Relaxed structures from a DFT study of these cases:
- the reaction Hf(tfac)2* + Htfac(g) → Hf(tfac)3* + H* (on O) (tfac = trifluoroacetylacetonate) at a top Hf atom (originally bonded to 5 O) on bare amorphous HfO2
- a top Hf atom (originally bonded to 5 O) carrying 2 tfac (the surface has 2 H on its O atoms; tfac = trifluoroacetylacetonate) on bare amorphous HfO2
- a top Hf atom (originally bonded to 5 O) carrying 3 tfac (the surface has 3 H on its O atoms; tfac = trifluoroacetylacetonate) on bare amorphous HfO2

They can include metastable forms and reference structures, such as a clean host or a free molecule. Learned potentials proposed many of the starting structures, and made any amorphous part.

A slab (C15F9H21Hf28O65), relaxed in r2SCAN+rVV10 with the first 49 atoms held:
138
Lattice="11.0452 0 0 -0.3012 10.8186 0 0 0 30" pbc="T T F"
H 3.936 6.808 6
O 4.147 7.473 6.655
H 0.503 1.544 7.021
H 2.618 3.776 7.005
O 1.034 0.885 7.479
O 1.971 3.436 7.627
H 6.892 8.544 7.691
O 1.544 9.102 7.87
O 9.528 8.735 8.066
Hf 3.057 7.979 8.209
H 4.377 10.627 8.22
O 2.018 6.307 8.3
O 4.565 9.685 8.312
O 6.901 8.257 8.61
Hf -0.088 9.996 8.559
O 10.165 4.413 8.75
Hf 2.333 1.742 8.914
O 4.261 1.958 8.916
Hf 1.026 4.792 8.981
H 6.879 6.044 8.958
O 9.872 0.572 9.287
O 6.962 5.309 9.578
O 7.571 2.533 9.751
Hf 8.725 8.243 9.782
O 1.72 0.124 9.932
Hf 5.617 9.168 10.042
O 1.548 3.061 10.13
Hf 8.717 4.309 10.109
O 3.958 7.954 10.117
Hf 5.618 2.347 10.356
O 9.403 6.454 10.389
O 10.53 9.066 10.431
O 5.564 0.263 10.567
Hf 8.797 1.012 10.78
O 7.66 9.826 10.836
O 0.983 5.385 10.872
O 5.046 4.194 10.951
O 6.887 7.56 10.973
O 9.74 2.813 11.216
Hf 6.206 5.764 11.69
O 1.466 8.172 11.661
Hf 0.733 10.249 11.7
Hf -0.152 6.857 11.828
Hf 0.517 3.438 11.92
O 7.726 4.499 11.956
O 4.279 2.079 12.061
O 6.846 1.814 12.203
Hf 3.387 7.977 12.179
O 5.192 9.052 12.168
O 9.947 0.205 12.288
O 4.189 6.108 12.349
O 1.006 1.494 12.369
O 2.823 10.257 12.477
Hf 5.13 0.286 12.615
O 10.322 5.023 12.605
Hf 3.972 3.954 12.727
O 9.346 8.147 12.739
Hf 7.352 8.715 12.73
O 2.033 4.122 13.222
O 6.764 6.865 13.413
Hf 7.466 3.122 13.617
O 6.67 10.457 13.572
O 5.737 4.375 13.724
O 0.482 9.905 13.707
O 0.277 6.942 13.875
Hf 10.79 1.062 14.009
O -0.055 3.127 14.196
O 3.152 8.276 14.17
O 8.757 1.68 14.378
O 4.467 0.286 14.534
O 3.814 2.98 14.595
Hf 10.446 5.229 14.613
O 8.419 4.713 14.684
Hf 10.194 8.505 14.683
Hf 2.363 9.973 14.654
O 7.943 8.655 14.887
O 1.562 1.212 15.111
Hf 1.891 3.199 15.135
Hf 7.538 6.478 15.191
Hf 7.741 10.757 15.207
O 6.323 2.392 15.295
O 9.714 10.452 15.408
O 9.515 6.798 15.69
Hf 5.089 4.049 15.825
O 0.921 8.851 15.902
O 0.8 4.814 15.987
H 1.295 8.02 16.218
Hf 5.158 0.916 16.257
O 6.155 5.666 16.284
O 3.205 4.482 16.476
O 3.278 10.409 16.699
O 6.477 10.8 16.712
H 0.974 0.093 17.118
O 4.84 2.589 17.403
H 2.874 10.007 17.473
O 1.404 2.783 17.555
Hf 1.772 4.978 17.821
O 0.868 6.874 17.789
C 0.483 1.973 17.963
H 4.141 2.901 18.031
F 7.562 3.322 18.019
C 0.855 0.547 18.104
F 5.519 8.101 18.187
C 10.235 2.371 18.286
O 10.624 4.705 18.322
O 3.392 6.411 18.336
H 10.062 8.652 18.327
C 9.88 3.715 18.409
H 9.501 1.613 18.525
H 1.818 0.494 18.616
H 0.1 0.002 18.659
F 8.136 5.315 18.654
C 0.92 7.787 18.676
C 8.42 4.023 18.782
C 3.315 7.557 18.851
O 3.228 3.769 19.104
C 2.152 8.264 19.149
C 4.678 8.161 19.215
C 10.653 8.283 19.168
H 10.126 7.408 19.561
F 4.574 9.456 19.589
H 2.195 9.135 19.785
H 10.744 9.037 19.945
H 5.693 3.245 20.002
O 1.33 5.406 19.973
F 8.185 3.673 20.066
F 5.225 7.491 20.244
H 4.637 1.879 20.293
C 3.66 3.771 20.3
C 4.843 2.908 20.599
C 1.912 5.248 21.077
C 3.059 4.517 21.325
H 5.111 2.928 21.652
F 1.203 7.287 22.046
C 1.198 5.954 22.238
H 3.456 4.465 22.326
F -0.081 5.562 22.305
F 1.766 5.716 23.428

A slab (C15F9H21Hf28O65), relaxed in r2SCAN+rVV10 with the first 49 atoms held:
138
Lattice="11.0452 0 0 -0.3012 10.8186 0 0 0 30" pbc="T T F"
H 3.936 6.808 6
O 4.147 7.473 6.655
H 0.503 1.544 7.021
H 2.618 3.776 7.005
O 1.034 0.885 7.479
O 1.971 3.436 7.627
H 6.892 8.544 7.691
O 1.544 9.102 7.87
O 9.528 8.735 8.066
Hf 3.057 7.979 8.209
H 4.377 10.627 8.22
O 2.018 6.307 8.3
O 4.565 9.685 8.312
O 6.901 8.257 8.61
Hf -0.088 9.996 8.559
O 10.165 4.413 8.75
Hf 2.333 1.742 8.914
O 4.261 1.958 8.916
Hf 1.026 4.792 8.981
H 6.879 6.044 8.958
O 9.872 0.572 9.287
O 6.962 5.309 9.578
O 7.571 2.533 9.751
Hf 8.725 8.243 9.782
O 1.72 0.124 9.932
Hf 5.617 9.168 10.042
O 1.548 3.061 10.13
Hf 8.717 4.309 10.109
O 3.958 7.954 10.117
Hf 5.618 2.347 10.356
O 9.403 6.454 10.389
O 10.53 9.066 10.431
O 5.564 0.263 10.567
Hf 8.797 1.012 10.78
O 7.66 9.826 10.836
O 0.983 5.385 10.872
O 5.046 4.194 10.951
O 6.887 7.56 10.973
O 9.74 2.813 11.216
Hf 6.206 5.764 11.69
O 1.466 8.172 11.661
Hf 0.733 10.249 11.7
Hf -0.152 6.857 11.828
Hf 0.517 3.438 11.92
O 7.726 4.499 11.956
O 4.279 2.079 12.061
O 6.846 1.814 12.203
Hf 3.387 7.977 12.179
O 5.192 9.052 12.168
O 9.943 0.205 12.293
O 4.187 6.107 12.348
O 1.004 1.493 12.373
O 2.822 10.257 12.477
Hf 5.135 0.287 12.615
O 10.322 5.021 12.602
Hf 3.975 3.954 12.729
O 9.345 8.146 12.738
Hf 7.351 8.716 12.73
O 2.036 4.11 13.217
O 6.759 6.869 13.412
Hf 7.463 3.12 13.622
O 6.669 10.457 13.576
O 5.736 4.384 13.729
O 0.481 9.904 13.707
O 0.275 6.943 13.872
Hf 10.79 1.058 14.016
O -0.054 3.124 14.204
O 3.147 8.277 14.169
O 8.757 1.677 14.387
O 4.464 0.301 14.528
O 3.817 2.982 14.604
Hf 10.439 5.227 14.605
Hf 2.366 9.981 14.65
O 8.414 4.712 14.676
Hf 10.194 8.504 14.681
O 7.945 8.654 14.887
O 1.564 1.203 15.12
Hf 1.896 3.193 15.136
Hf 7.538 6.476 15.188
Hf 7.743 10.752 15.213
O 6.318 2.4 15.291
O 9.719 10.446 15.418
O 9.511 6.796 15.681
Hf 5.086 4.067 15.833
O 0.836 4.847 15.937
O 0.934 8.835 15.906
H 1.341 7.988 16.124
Hf 5.16 0.932 16.251
O 6.169 5.672 16.306
O 3.216 4.518 16.477
O 3.31 10.378 16.678
O 6.473 10.812 16.71
H 1.19 0.043 17.428
O 4.842 2.602 17.412
O 1.455 2.804 17.514
H 2.922 9.963 17.451
F 7.744 3.237 17.729
Hf 1.723 4.983 17.789
O 0.693 6.829 17.812
H 4.163 2.939 18.046
O 10.503 4.57 18.117
H 10.167 9.077 18.087
C 0.721 1.963 18.173
F 5.32 8.19 18.315
C 1.27 0.603 18.366
O 3.236 6.463 18.356
C 9.944 3.538 18.517
H 2.327 0.685 18.622
C 0.717 7.798 18.626
C 10.516 2.271 18.682
C 8.439 3.664 18.8
C 3.11 7.591 18.91
C 10.447 8.432 18.926
H 9.7 7.641 18.999
H 0.731 0.078 19.148
O 3.25 3.868 19.103
F 8.078 4.922 19.051
H 9.942 1.491 19.16
C 1.928 8.266 19.176
C 4.451 8.214 19.323
F 4.314 9.498 19.72
F 8.065 2.908 19.85
H 10.468 9.02 19.842
H 1.941 9.157 19.785
O 1.126 5.24 19.909
H 5.231 2.572 20.119
H 5.811 4.226 20.062
C 3.729 4.093 20.258
F 4.987 7.532 20.352
C 5.092 3.562 20.552
C 1.758 5.278 21.001
C 3.037 4.82 21.243
H 5.312 3.546 21.617
F 0.408 7.052 21.808
H 3.478 4.945 22.219
C 0.933 5.864 22.153
F -0.089 5.043 22.447
F 1.648 6.045 23.271

A slab (C15F9H21Hf28O65), relaxed in r2SCAN+rVV10 with the first 49 atoms held:
138
Lattice="11.0452 0 0 -0.3012 10.8186 0 0 0 30" pbc="T T F"
H 3.936 6.808 6
O 4.147 7.473 6.655
H 0.503 1.544 7.021
H 2.618 3.776 7.005
O 1.034 0.885 7.479
O 1.971 3.436 7.627
H 6.892 8.544 7.691
O 1.544 9.102 7.87
O 9.528 8.735 8.066
Hf 3.057 7.979 8.209
H 4.377 10.627 8.22
O 2.018 6.307 8.3
O 4.565 9.685 8.312
O 6.901 8.257 8.61
Hf -0.088 9.996 8.559
O 10.165 4.413 8.75
Hf 2.333 1.742 8.914
O 4.261 1.958 8.916
Hf 1.026 4.792 8.981
H 6.879 6.044 8.958
O 9.872 0.572 9.287
O 6.962 5.309 9.578
O 7.571 2.533 9.751
Hf 8.725 8.243 9.782
O 1.72 0.124 9.932
Hf 5.617 9.168 10.042
O 1.548 3.061 10.13
Hf 8.717 4.309 10.109
O 3.958 7.954 10.117
Hf 5.618 2.347 10.356
O 9.403 6.454 10.389
O 10.53 9.066 10.431
O 5.564 0.263 10.567
Hf 8.797 1.012 10.78
O 7.66 9.826 10.836
O 0.983 5.385 10.872
O 5.046 4.194 10.951
O 6.887 7.56 10.973
O 9.74 2.813 11.216
Hf 6.206 5.764 11.69
O 1.466 8.172 11.661
Hf 0.733 10.249 11.7
Hf -0.152 6.857 11.828
Hf 0.517 3.438 11.92
O 7.726 4.499 11.956
O 4.279 2.079 12.061
O 6.846 1.814 12.203
Hf 3.387 7.977 12.179
O 5.192 9.052 12.168
O 9.951 0.209 12.293
O 4.187 6.104 12.349
O 1.003 1.5 12.38
O 2.824 10.261 12.481
Hf 5.129 0.284 12.613
O 10.35 5.013 12.646
Hf 3.988 3.949 12.73
O 9.339 8.15 12.726
Hf 7.348 8.723 12.726
O 2.058 4.082 13.201
O 6.729 6.887 13.407
Hf 7.494 3.124 13.598
O 6.676 10.472 13.562
O 5.752 4.377 13.728
O 0.49 9.915 13.711
O 0.253 6.941 13.872
Hf 10.81 1.061 14.028
O 3.148 8.278 14.17
O -0.026 3.133 14.261
O 8.784 1.692 14.376
O 4.488 0.266 14.538
O 3.846 2.964 14.619
O 8.379 4.762 14.585
Hf 10.434 5.207 14.676
Hf 10.194 8.504 14.667
Hf 2.361 9.98 14.668
O 7.939 8.672 14.871
O 1.593 1.209 15.114
Hf 1.922 3.2 15.124
Hf 7.546 6.498 15.169
Hf 7.746 10.769 15.198
O 6.373 2.382 15.3
O 9.718 10.449 15.411
O 9.499 6.824 15.684
Hf 5.174 4.052 15.806
O 1.04 5.031 15.836
H 1.385 7.89 15.912
O 0.954 8.754 15.887
Hf 5.159 0.923 16.255
O 6.217 5.67 16.324
O 3.355 4.521 16.509
O 3.271 10.436 16.701
O 6.476 10.803 16.708
O 9.757 4.221 16.832
O 4.943 2.608 17.435
O 1.277 2.943 17.368
H 2.749 10.206 17.473
C 9.365 3.437 17.694
Hf 1.844 5.053 17.678
O 0.528 6.702 17.881
H 9.884 8.812 17.922
F 0.669 10.687 17.886
C 0.44 2.165 17.995
H 4.26 2.962 18.046
H 7.533 4.508 17.994
C 10.149 2.306 18.155
H 7.417 2.74 18.201
C 8.041 3.623 18.372
O 3.124 6.588 18.412
C 0.477 7.704 18.647
C 1.081 0.954 18.661
F 5.111 8.349 18.654
H 9.647 1.584 18.786
F 2.392 1.145 18.904
C 10.183 8.323 18.853
C 2.874 7.675 19.024
O 3.239 3.916 19.093
H 9.459 7.532 19.054
C 1.637 8.237 19.257
H 8.191 3.701 19.451
O 0.718 4.734 19.52
C 4.134 8.367 19.553
H 10.185 9.058 19.654
F 0.511 0.653 19.848
H 1.562 9.135 19.849
F 3.905 9.655 19.89
H 5.373 3.325 20.343
C 3.267 3.643 20.326
H 4.401 1.879 20.601
C 0.998 4.41 20.711
F 4.575 7.739 20.661
C 4.483 2.943 20.845
C 2.193 3.925 21.197
F 9.882 3.703 21.346
F 10.339 5.812 21.553
C 10.855 4.579 21.663
H 4.582 3.039 21.924
H 2.286 3.694 22.247
F 0.13 4.381 22.948

A slab (C15F9H21Hf28O65), relaxed in r2SCAN+rVV10 with the first 49 atoms held:
138
Lattice="11.0452 0 0 -0.3012 10.8186 0 0 0 30" pbc="T T F"
H 3.936 6.808 6
O 4.147 7.473 6.655
H 0.503 1.544 7.021
H 2.618 3.776 7.005
O 1.034 0.885 7.479
O 1.971 3.436 7.627
H 6.892 8.544 7.691
O 1.544 9.102 7.87
O 9.528 8.735 8.066
Hf 3.057 7.979 8.209
H 4.377 10.627 8.22
O 2.018 6.307 8.3
O 4.565 9.685 8.312
O 6.901 8.257 8.61
Hf -0.088 9.996 8.559
O 10.165 4.413 8.75
Hf 2.333 1.742 8.914
O 4.261 1.958 8.916
Hf 1.026 4.792 8.981
H 6.879 6.044 8.958
O 9.872 0.572 9.287
O 6.962 5.309 9.578
O 7.571 2.533 9.751
Hf 8.725 8.243 9.782
O 1.72 0.124 9.932
Hf 5.617 9.168 10.042
O 1.548 3.061 10.13
Hf 8.717 4.309 10.109
O 3.958 7.954 10.117
Hf 5.618 2.347 10.356
O 9.403 6.454 10.389
O 10.53 9.066 10.431
O 5.564 0.263 10.567
Hf 8.797 1.012 10.78
O 7.66 9.826 10.836
O 0.983 5.385 10.872
O 5.046 4.194 10.951
O 6.887 7.56 10.973
O 9.74 2.813 11.216
Hf 6.206 5.764 11.69
O 1.466 8.172 11.661
Hf 0.733 10.249 11.7
Hf -0.152 6.857 11.828
Hf 0.517 3.438 11.92
O 7.726 4.499 11.956
O 4.279 2.079 12.061
O 6.846 1.814 12.203
Hf 3.387 7.977 12.179
O 5.192 9.052 12.168
O 9.941 0.206 12.296
O 4.185 6.106 12.347
O 1 1.494 12.373
O 2.822 10.262 12.479
Hf 5.128 0.283 12.614
O 10.32 5.019 12.603
Hf 3.981 3.952 12.728
O 9.345 8.147 12.739
Hf 7.353 8.716 12.727
O 2.043 4.098 13.213
O 6.757 6.869 13.41
Hf 7.461 3.122 13.621
O 6.674 10.458 13.567
O 5.736 4.391 13.729
O 0.485 9.907 13.71
O 0.274 6.939 13.864
Hf 10.791 1.057 14.021
O -0.057 3.125 14.213
O 3.157 8.285 14.168
O 8.752 1.678 14.4
O 4.481 0.296 14.533
O 3.827 2.974 14.612
Hf 10.436 5.225 14.604
O 8.409 4.708 14.681
Hf 10.202 8.503 14.683
Hf 2.364 9.982 14.666
O 7.935 8.65 14.889
O 1.566 1.208 15.112
Hf 1.902 3.192 15.127
Hf 7.539 6.482 15.183
Hf 7.739 10.743 15.208
O 6.332 2.432 15.313
O 9.713 10.439 15.409
O 9.508 6.797 15.671
Hf 5.08 4.086 15.838
O 0.882 4.88 15.888
O 0.944 8.791 15.891
H 1.356 7.942 16.087
Hf 5.15 0.952 16.256
O 6.183 5.678 16.324
O 3.215 4.5 16.497
O 6.769 0.014 16.706
O 3.289 10.426 16.681
H 7.951 3.019 17.197
O 4.903 2.64 17.435
O 1.426 2.797 17.545
H 2.817 10.132 17.462
O 10.349 4.505 17.839
Hf 1.679 4.969 17.769
O 0.587 6.78 17.855
H 10.018 8.912 18.044
F 0.855 10.632 18
H 4.212 2.962 18.065
C 8.24 3.472 18.155
C 9.731 3.499 18.219
H 7.829 4.481 18.181
C 0.668 2.09 18.328
O 3.121 6.445 18.426
F 5.067 8.406 18.608
C 10.424 2.327 18.681
C 0.572 7.71 18.714
C 1.316 0.826 18.863
H 7.811 2.85 18.941
C 10.3 8.365 18.948
F 2.637 0.986 19.068
O 3.245 3.884 19.101
C 2.945 7.5 19.107
H 9.556 7.581 19.102
H 9.898 1.595 19.276
C 1.742 8.121 19.387
C 4.257 8.095 19.625
O 0.944 5.009 19.831
H 10.317 9.048 19.793
F 0.786 0.439 20.04
H 5.693 3.979 20.149
H 1.711 8.965 20.058
C 3.588 3.988 20.313
H 4.988 2.386 20.381
F 4.901 7.209 20.406
F 4.067 9.211 20.352
C 4.923 3.43 20.696
C 1.485 4.987 20.974
C 2.763 4.577 21.293
H 5.114 3.504 21.763
F 0.001 6.633 21.806
C 0.53 5.432 22.087
F 10.558 4.559 22.192
H 3.101 4.627 22.315
F 1.122 5.517 23.286

A slab (C15F9H21Hf28O65), relaxed in r2SCAN+rVV10 with the first 49 atoms held:
138
Lattice="11.0452 0 0 -0.3012 10.8186 0 0 0 30" pbc="T T F"
H 3.936 6.808 6
O 4.147 7.473 6.655
H 0.503 1.544 7.021
H 2.618 3.776 7.005
O 1.034 0.885 7.479
O 1.971 3.436 7.627
H 6.892 8.544 7.691
O 1.544 9.102 7.87
O 9.528 8.735 8.066
Hf 3.057 7.979 8.209
H 4.377 10.627 8.22
O 2.018 6.307 8.3
O 4.565 9.685 8.312
O 6.901 8.257 8.61
Hf -0.088 9.996 8.559
O 10.165 4.413 8.75
Hf 2.333 1.742 8.914
O 4.261 1.958 8.916
Hf 1.026 4.792 8.981
H 6.879 6.044 8.958
O 9.872 0.572 9.287
O 6.962 5.309 9.578
O 7.571 2.533 9.751
Hf 8.725 8.243 9.782
O 1.72 0.124 9.932
Hf 5.617 9.168 10.042
O 1.548 3.061 10.13
Hf 8.717 4.309 10.109
O 3.958 7.954 10.117
Hf 5.618 2.347 10.356
O 9.403 6.454 10.389
O 10.53 9.066 10.431
O 5.564 0.263 10.567
Hf 8.797 1.012 10.78
O 7.66 9.826 10.836
O 0.983 5.385 10.872
O 5.046 4.194 10.951
O 6.887 7.56 10.973
O 9.74 2.813 11.216
Hf 6.206 5.764 11.69
O 1.466 8.172 11.661
Hf 0.733 10.249 11.7
Hf -0.152 6.857 11.828
Hf 0.517 3.438 11.92
O 7.726 4.499 11.956
O 4.279 2.079 12.061
O 6.846 1.814 12.203
Hf 3.387 7.977 12.179
O 5.192 9.052 12.168
O 9.973 0.198 12.257
O 1.024 1.491 12.355
O 4.158 6.134 12.374
Hf 5.161 0.3 12.649
O 10.316 5.021 12.593
O 2.833 10.186 12.578
Hf 7.365 8.712 12.738
Hf 3.981 3.935 12.76
O 9.358 8.149 12.757
O 2.038 4.138 13.236
O 6.747 6.878 13.416
Hf 7.463 3.13 13.611
O 6.685 10.458 13.556
O 5.73 4.406 13.705
O 0.485 9.9 13.707
O 0.293 6.934 13.876
Hf 10.77 1.066 13.98
O -0.031 3.129 14.197
O 8.781 1.696 14.34
O 3.187 8.246 14.292
O 4.484 0.253 14.555
O 3.808 2.937 14.631
Hf 10.429 5.219 14.602
O 8.417 4.726 14.671
Hf 10.203 8.517 14.707
Hf 2.293 10.19 14.743
H 3.017 7.504 14.886
O 7.931 8.664 14.9
O 1.585 1.19 15.065
O 6.342 2.353 15.143
Hf 1.891 3.23 15.175
Hf 7.536 6.487 15.195
Hf 7.72 10.797 15.207
O 9.692 10.471 15.32
O 9.515 6.797 15.667
Hf 5.049 4.084 15.885
O 0.97 8.912 15.874
O 0.689 4.788 16.071
O 3.18 4.746 16.242
Hf 5.184 1.065 16.28
O 6.2 5.684 16.34
O 6.801 0.075 16.74
H 1.136 8.421 16.686
H 4.75 8.573 16.669
O 3.199 10.626 16.722
O 4.944 2.718 17.31
O 1.764 2.812 17.379
O 2.95 7.025 17.516
F 9.809 9.004 17.524
H 2.661 10.525 17.511
F 10.812 1.123 17.627
Hf 1.81 5.25 17.732
H 5.675 7.487 17.694
C 4.928 8.288 17.705
O 0.251 6.84 17.845
F 8.035 7.866 18.02
C 3.716 7.68 18.304
H 5.324 9.125 18.274
C 1.801 2.061 18.412
C 10.143 6.78 18.353
C 9.328 8.082 18.362
F 0.959 10.535 18.356
C 0.735 0.959 18.52
O 0.264 4.219 18.862
O 3.331 4.376 18.979
C 9.512 5.724 18.986
C 10.133 4.494 19.234
H 9.14 2.622 19.279
H 8.505 5.876 19.345
C 2.675 2.178 19.46
C 3.549 3.294 19.577
F 9.323 8.624 19.589
F 0.177 0.952 19.743
C 3.487 7.783 19.683
H 5.596 3.006 19.809
O 1.753 6.164 19.814
C 9.382 3.432 19.972
H 2.677 1.422 20.234
C 2.488 7.049 20.313
H 4.115 8.435 20.269
H 8.459 3.813 20.405
C 4.746 3.224 20.462
H 10.016 3.008 20.75
H 4.918 4.188 20.939
H 4.664 2.434 21.205
C 2.235 7.267 21.81
F 0.938 7.516 22.037
F 2.943 8.285 22.325
F 2.564 6.159 22.499

A slab (C15F9H21Hf28O65), relaxed in r2SCAN+rVV10 with the first 49 atoms held:
138
Lattice="11.0452 0 0 -0.3012 10.8186 0 0 0 30" pbc="T T F"
H 3.936 6.808 6
O 4.147 7.473 6.655
H 0.503 1.544 7.021
H 2.618 3.776 7.005
O 1.034 0.885 7.479
O 1.971 3.436 7.627
H 6.892 8.544 7.691
O 1.544 9.102 7.87
O 9.528 8.735 8.066
Hf 3.057 7.979 8.209
H 4.377 10.627 8.22
O 2.018 6.307 8.3
O 4.565 9.685 8.312
O 6.901 8.257 8.61
Hf -0.088 9.996 8.559
O 10.165 4.413 8.75
Hf 2.333 1.742 8.914
O 4.261 1.958 8.916
Hf 1.026 4.792 8.981
H 6.879 6.044 8.958
O 9.872 0.572 9.287
O 6.962 5.309 9.578
O 7.571 2.533 9.751
Hf 8.725 8.243 9.782
O 1.72 0.124 9.932
Hf 5.617 9.168 10.042
O 1.548 3.061 10.13
Hf 8.717 4.309 10.109
O 3.958 7.954 10.117
Hf 5.618 2.347 10.356
O 9.403 6.454 10.389
O 10.53 9.066 10.431
O 5.564 0.263 10.567
Hf 8.797 1.012 10.78
O 7.66 9.826 10.836
O 0.983 5.385 10.872
O 5.046 4.194 10.951
O 6.887 7.56 10.973
O 9.74 2.813 11.216
Hf 6.206 5.764 11.69
O 1.466 8.172 11.661
Hf 0.733 10.249 11.7
Hf -0.152 6.857 11.828
Hf 0.517 3.438 11.92
O 7.726 4.499 11.956
O 4.279 2.079 12.061
O 6.846 1.814 12.203
Hf 3.387 7.977 12.179
O 5.192 9.052 12.168
O 9.968 0.19 12.257
O 1.023 1.483 12.353
O 4.154 6.138 12.375
O 10.322 5.024 12.603
O 2.842 10.189 12.599
Hf 5.149 0.311 12.694
Hf 3.975 3.942 12.734
Hf 7.361 8.719 12.735
O 9.354 8.139 12.762
O 2.031 4.153 13.214
O 6.752 6.886 13.411
Hf 7.467 3.116 13.612
O 5.747 4.413 13.648
O 6.674 10.456 13.566
O 0.468 9.895 13.713
O 0.293 6.933 13.886
Hf 10.754 1.048 13.972
O -0.028 3.116 14.174
O 8.788 1.693 14.346
O 3.17 8.237 14.28
O 4.483 0.323 14.624
O 3.811 2.966 14.598
Hf 10.446 5.216 14.609
O 8.438 4.74 14.667
Hf 10.19 8.524 14.713
Hf 2.307 10.178 14.737
H 3.141 7.491 14.888
O 7.941 8.675 14.905
O 1.572 1.181 15.054
O 6.343 2.345 15.128
Hf 1.903 3.197 15.118
Hf 7.974 0.011 15.225
Hf 7.573 6.522 15.182
O 9.665 10.482 15.363
O 9.556 6.799 15.71
Hf 5.147 4.093 15.781
O 0.921 8.927 15.914
O 0.695 4.696 16.101
O 3.241 4.814 16.175
O 6.222 5.725 16.289
Hf 5.093 1.067 16.496
F 5.147 8.31 16.68
H 1.179 8.382 16.667
O 3.148 10.452 16.659
O 6.772 0.122 16.766
H 0.014 0.704 17.111
H 10.64 2.42 17.282
O 2.135 2.683 17.312
O 5.112 2.899 17.283
H 2.643 10.274 17.457
Hf 1.972 5.152 17.646
F 9.463 8.857 17.712
C 0.065 1.571 17.781
O 3.282 6.82 17.93
O 0.727 6.875 18.023
C 5.306 8.004 17.971
C 1.507 1.838 18.061
F 6.623 7.86 18.206
C 4.485 6.766 18.344
O 4.462 0.906 18.67
H 10.561 1.31 18.684
C 10.677 7.024 18.654
F 4.881 9.045 18.705
C 10.199 8.481 18.773
O 0.419 4.317 18.933
F 0.202 9.31 18.857
C 2.102 1.149 19.121
C 5.055 5.786 19.13
H 8.851 3.218 19.222
O 3.115 4.46 19.274
C 9.914 6.054 19.262
C 3.451 0.865 19.393
C 10.343 4.713 19.357
H 6.094 5.884 19.402
C 4.332 4.676 19.592
H 8.99 6.345 19.737
H 1.407 0.718 19.831
H 5.378 2.892 19.84
F 9.442 8.671 19.862
C 9.445 3.707 20.003
H 10.036 2.942 20.503
C 4.985 3.684 20.488
H 8.753 4.172 20.702
C 3.691 0.251 20.794
F 2.936 9.799 20.829
F 4.984 0.235 21.112
H 5.808 4.119 21.052
H 4.251 3.243 21.161
F 3.039 0.928 21.762

A slab (C15F9H21Hf28O65), relaxed in r2SCAN+rVV10 with the first 49 atoms held:
138
Lattice="11.0452 0 0 -0.3012 10.8186 0 0 0 30" pbc="T T F"
H 3.936 6.808 6
O 4.147 7.473 6.655
H 0.503 1.544 7.021
H 2.618 3.776 7.005
O 1.034 0.885 7.479
O 1.971 3.436 7.627
H 6.892 8.544 7.691
O 1.544 9.102 7.87
O 9.528 8.735 8.066
Hf 3.057 7.979 8.209
H 4.377 10.627 8.22
O 2.018 6.307 8.3
O 4.565 9.685 8.312
O 6.901 8.257 8.61
Hf -0.088 9.996 8.559
O 10.165 4.413 8.75
Hf 2.333 1.742 8.914
O 4.261 1.958 8.916
Hf 1.026 4.792 8.981
H 6.879 6.044 8.958
O 9.872 0.572 9.287
O 6.962 5.309 9.578
O 7.571 2.533 9.751
Hf 8.725 8.243 9.782
O 1.72 0.124 9.932
Hf 5.617 9.168 10.042
O 1.548 3.061 10.13
Hf 8.717 4.309 10.109
O 3.958 7.954 10.117
Hf 5.618 2.347 10.356
O 9.403 6.454 10.389
O 10.53 9.066 10.431
O 5.564 0.263 10.567
Hf 8.797 1.012 10.78
O 7.66 9.826 10.836
O 0.983 5.385 10.872
O 5.046 4.194 10.951
O 6.887 7.56 10.973
O 9.74 2.813 11.216
Hf 6.206 5.764 11.69
O 1.466 8.172 11.661
Hf 0.733 10.249 11.7
Hf -0.152 6.857 11.828
Hf 0.517 3.438 11.92
O 7.726 4.499 11.956
O 4.279 2.079 12.061
O 6.846 1.814 12.203
Hf 3.387 7.977 12.179
O 5.192 9.052 12.168
O 9.99 0.195 12.235
O 1.04 1.489 12.35
O 4.173 6.127 12.397
O 10.322 5.021 12.608
O 2.834 10.17 12.586
Hf 5.154 0.31 12.692
Hf 7.361 8.711 12.744
Hf 3.999 3.926 12.76
O 9.348 8.145 12.751
O 2.069 4.135 13.22
O 6.748 6.863 13.4
O 6.683 10.461 13.536
Hf 7.483 3.117 13.599
O 5.757 4.364 13.74
O 0.446 9.899 13.716
O 0.268 6.944 13.889
Hf 10.768 1.054 13.963
O 0.012 3.135 14.176
O 8.865 1.781 14.267
O 3.13 8.21 14.288
O 4.451 0.28 14.599
Hf 10.431 5.228 14.615
O 3.844 2.955 14.669
O 8.423 4.741 14.692
Hf 10.134 8.555 14.717
Hf 2.283 10.162 14.732
H 2.971 7.446 14.853
O 7.907 8.658 14.887
O 1.575 1.187 15.064
O 6.484 2.04 15.062
Hf 1.903 3.199 15.138
Hf 7.883 0.19 15.19
Hf 7.561 6.547 15.182
O 9.578 10.525 15.325
O 9.544 6.811 15.713
Hf 5.087 4.208 15.829
O 0.865 8.949 15.924
O 0.691 4.713 16.106
O 3.227 4.872 16.208
O 6.168 5.846 16.311
Hf 5.084 1.07 16.445
O 3.13 10.431 16.641
O 6.678 0.002 16.745
H 1.098 8.424 16.699
H 4.927 8.507 16.86
H -0.005 0.759 17.115
O 5.255 2.926 17.214
H 10.652 2.483 17.291
O 2.154 2.711 17.323
H 2.591 10.297 17.426
Hf 1.915 5.225 17.664
F 9.346 8.813 17.715
C 0.065 1.625 17.786
O 3.157 6.939 17.865
C 5.113 8.267 17.906
O 0.616 6.897 18.04
C 1.512 1.866 18.065
H 6.179 8.155 18.086
C 4.352 7.054 18.294
H 4.76 9.121 18.49
O 4.448 0.919 18.596
H 10.559 1.373 18.691
C 10.583 7.02 18.707
C 10.058 8.462 18.802
F 0.036 9.32 18.91
O 0.426 4.346 18.965
C 2.103 1.147 19.105
C 4.935 6.115 19.172
C 3.452 0.829 19.335
O 3.091 4.62 19.312
C 9.886 6.035 19.368
H 8.873 3.212 19.46
C 10.366 4.71 19.459
H 5.937 6.302 19.521
C 4.257 5.021 19.649
H 1.41 0.695 19.803
H 8.978 6.296 19.891
F 9.261 8.638 19.863
C 9.55 3.688 20.178
F 3.029 9.579 20.469
C 3.705 0.054 20.65
H 10.197 2.92 20.599
F 4.666 2.915 20.678
C 4.881 4.223 20.796
F 6.21 4.414 20.886
F 4.99 0.054 20.987
H 8.931 4.136 20.953
F 2.996 0.53 21.682
F 4.337 4.623 21.961
